Tetragonal Ti5CuNi2 from first principles

Ti5CuNi2 was modelled from Ti5Rh3 (Im-3m; itself a constructed crystal) by replacing Rh by Ni, then replacing 33.3% of the Ni by Cu in an ordered pattern, then rearranging the Cu and Ni atoms into a pattern of space group P42/mmc.

Method
Structure relaxed by r2SCAN in our DFT code. Also run on that structure: the hybrid HSE06 (our DFT code). Relaxed separately: PBEsol (our DFT code).

Computing times, on virtual CPUs of a shared AMD EPYC server
Method | k-points | One run
r2SCAN (our DFT code) | 6×6×6 | 1.8 min on 1 CPU
r2SCAN (VASP) | 6×6×6 | not given
PBEsol (our DFT code) | 6×6×6 | 86 s on 1 CPU
r2SCAN+rVV10 (our DFT code) | 6×6×6 | 1.8 min on 2 CPUs
HSE06 (our DFT code) | 6×6×6 | 76 s on 12 CPUs
One run is the wall time to compute the 16-atom cell from scratch, at fixed geometry with those k-points, plus any analysis of its bands, orbitals and charges, which differs between methods.

The properties listed below are for a state with no moment on Ni. HSE06 tends to make a metal's bands too wide and its moments too large, so a GGA is often nearer to measurement. The density of states is a broadened average over interpolated bands, and can be 20% or more from the value at the Fermi level itself. The k-mesh alone can make changes of about 3% in the density of states, so its trend here is hardly resolved.

Structure
data_Ti5CuNi2
_symmetry_space_group_name_H-M 'P42/mmc'
_symmetry_Int_Tables_number 131
_cell_length_a 6.131
_cell_length_b 6.131
_cell_length_c 6.075
_cell_angle_alpha 90
_cell_angle_beta 90
_cell_angle_gamma 90
loop_
_atom_site_label
_atom_site_fract_x
_atom_site_fract_y
_atom_site_fract_z
Ti1 0 0.5 0
Ti2 0.2543 0.2543 0.25
Cu1 0 0 0
Ni1 0.5 0.5 0
Ni2 0.5 0 0

Properties
Method | Formation energy (eV/atom) | Volume per atom (Å³) | Bulk modulus (GPa) | Density of states within 0.4 eV of E_F (states/eV per atom)
r2SCAN | −0.117 | 14.27 | n/a | 1.46
HSE06 | n/a | n/a | n/a | 1.11
PBEsol | −0.158 | 13.95 | 147 | 1.49

It has no band gap in r2SCAN, and the states at the Fermi level are mainly Ti d. It has none in HSE06 either. The force field EAM disagrees on the volume per atom, giving 15.30 Å³.

Stability
At 0 K, PBEsol finds it unstable, with imaginary vibration at the zone centre (down to 46i cm⁻¹).